Relaxed structures: Rb2ReBr6

One point defect at a time was put into Rb2ReBr6: Br vacancy; Re vacancy; Re interstitial. The perfect cell has 36 atoms. Its lattice was held, and the atoms relaxed.

Rb2ReBr6 (Fm-3m), spin-polarized, not the ground state, relaxed in r2SCAN:
{"group": "Fm-3m", "cell": {"a": 10.594}, "sites": [["Br", "24e", 0, 0, 0.2382], ["Rb", "8c", 0.25, 0.25, 0.25], ["Re", "4a", 0, 0, 0]]}

A neutral Br vacancy in Rb2ReBr6 (Fm-3m), 36-atom cell, spin-polarized, not the ground state, relaxed in r2SCAN:
{"group": "P4mm", "cell": {"a": 10.594, "c": 10.594}, "sites": [["Br", "1a", 0, 0, 0.2345], ["Br", "1a", 0, 0, 0.7579], ["Br", "1b", 0.5, 0.5, 0.7487], ["Br", "2c", 0, 0.5, 0.2586], ["Br", "2c", 0, 0.5, 0.7348], ["Br", "4e", 0, 0.2382, 0.996], ["Br", "4e", 0, 0.2618, 0.4981], ["Br", "4f", 0.2385, 0.5, 0.4939], ["Br", "4f", 0.2637, 0.5, 0.0213], ["Rb", "4d", 0.2425, 0.2425, 0.2501], ["Rb", "4d", 0.2563, 0.2563, 0.7514], ["Re", "1a", 0, 0, 0.9947], ["Re", "1b", 0.5, 0.5, 0.0029], ["Re", "2c", 0, 0.5, 0.4958]]}

A neutral Br vacancy in Rb2ReBr6 (Fm-3m), 36-atom cell, spin-polarized, not the ground state, relaxed in PBEsol:
{"group": "P4mm", "cell": {"a": 10.442, "c": 10.442}, "sites": [["Br", "1a", 0, 0, 0.2373], ["Br", "1a", 0, 0, 0.7569], ["Br", "1b", 0.5, 0.5, 0.7503], ["Br", "2c", 0, 0.5, 0.2577], ["Br", "2c", 0, 0.5, 0.7374], ["Br", "4e", 0, 0.2399, 0.997], ["Br", "4e", 0, 0.2599, 0.4988], ["Br", "4f", 0.2403, 0.5, 0.4954], ["Br", "4f", 0.2642, 0.5, 0.0198], ["Rb", "4d", 0.2402, 0.2402, 0.2528], ["Rb", "4d", 0.248, 0.248, 0.7473], ["Re", "1a", 0, 0, 0.9964], ["Re", "1b", 0.5, 0.5, 0.9905], ["Re", "2c", 0, 0.5, 0.497]]}

A neutral Re vacancy in Rb2ReBr6 (Fm-3m), 36-atom cell, spin-polarized, not the ground state, relaxed in r2SCAN:
{"group": "Pm-3m", "cell": {"a": 10.594}, "sites": [["Br", "6e", 0, 0, 0.2494], ["Br", "6f", 0.2366, 0.5, 0.5], ["Br", "12h", 0, 0.2628, 0.5], ["Rb", "8g", 0.2371, 0.2371, 0.2371], ["Re", "3c", 0, 0.5, 0.5]]}

A neutral Re vacancy in Rb2ReBr6 (Fm-3m), 36-atom cell, spin-polarized, not the ground state, relaxed in PBEsol:
{"group": "Pm-3m", "cell": {"a": 10.442}, "sites": [["Br", "6e", 0, 0, 0.2756], ["Br", "6f", 0.2376, 0.5, 0.5], ["Br", "12h", 0, 0.263, 0.5], ["Rb", "8g", 0.229, 0.229, 0.229], ["Re", "3c", 0, 0.5, 0.5]]}

A neutral Re interstitial in Rb2ReBr6 (Fm-3m), 36-atom cell, spin-polarized, not the ground state, relaxed in r2SCAN:
{"group": "P-1", "cell": {"a": 10.594, "b": 10.594, "c": 10.594, "alpha": 90.0, "beta": 90.0, "gamma": 90.0}, "sites": [["Br", "2i", 0.0027, 0.963, 0.2347], ["Br", "2i", 0.0057, 0.2348, 0.0355], ["Br", "2i", 0.0178, 0.2231, 0.458], ["Br", "2i", 0.027, 0.4728, 0.7768], ["Br", "2i", 0.2388, 0.9946, 0.9959], ["Br", "2i", 0.2627, 0.9931, 0.497], ["Br", "2i", 0.2655, 0.4939, 0.0369], ["Br", "2i", 0.2776, 0.4902, 0.4554], ["Br", "2i", 0.461, 0.5015, 0.7656], ["Br", "2i", 0.4943, 0.7388, 0.0028], ["Br", "2i", 0.4951, 0.0043, 0.7389], ["Br", "2i", 0.4979, 0.2373, 0.4973], ["Rb", "2i", 0.2482, 0.7552, 0.7496], ["Rb", "2i", 0.257, 0.7503, 0.2471], ["Rb", "2i", 0.2571, 0.2412, 0.7473], ["Rb", "2i", 0.2744, 0.2252, 0.2378], ["Re", "1a", 0, 0, 0], ["Re", "1e", 0.5, 0.5, 0], ["Re", "1f", 0.5, 0, 0.5], ["Re", "2i", 0.0497, 0.4515, 0.4288]]}

A neutral Re interstitial in Rb2ReBr6 (Fm-3m), 36-atom cell, spin-polarized, not the ground state, relaxed in PBEsol:
{"group": "P-1", "cell": {"a": 10.442, "b": 10.442, "c": 10.442, "alpha": 90.0, "beta": 90.0, "gamma": 90.0}, "sites": [["Br", "2i", 0.002, 0.9622, 0.2367], ["Br", "2i", 0.0048, 0.2366, 0.0366], ["Br", "2i", 0.0175, 0.2243, 0.4543], ["Br", "2i", 0.0321, 0.4666, 0.7793], ["Br", "2i", 0.2405, 0.9951, 0.9968], ["Br", "2i", 0.2606, 0.9958, 0.4976], ["Br", "2i", 0.2636, 0.495, 0.0375], ["Br", "2i", 0.2755, 0.4849, 0.4506], ["Br", "2i", 0.4608, 0.5018, 0.7635], ["Br", "2i", 0.495, 0.7405, 0.0029], ["Br", "2i", 0.4958, 0.0039, 0.7408], ["Br", "2i", 0.499, 0.7605, 0.5022], ["Rb", "2i", 0.2552, 0.7632, 0.7543], ["Rb", "2i", 0.2632, 0.7559, 0.2448], ["Rb", "2i", 0.264, 0.2354, 0.7521], ["Rb", "2i", 0.2771, 0.2224, 0.2353], ["Re", "1a", 0, 0, 0], ["Re", "1e", 0.5, 0.5, 0], ["Re", "1f", 0.5, 0, 0.5], ["Re", "2i", 0.0472, 0.4524, 0.4225]]}
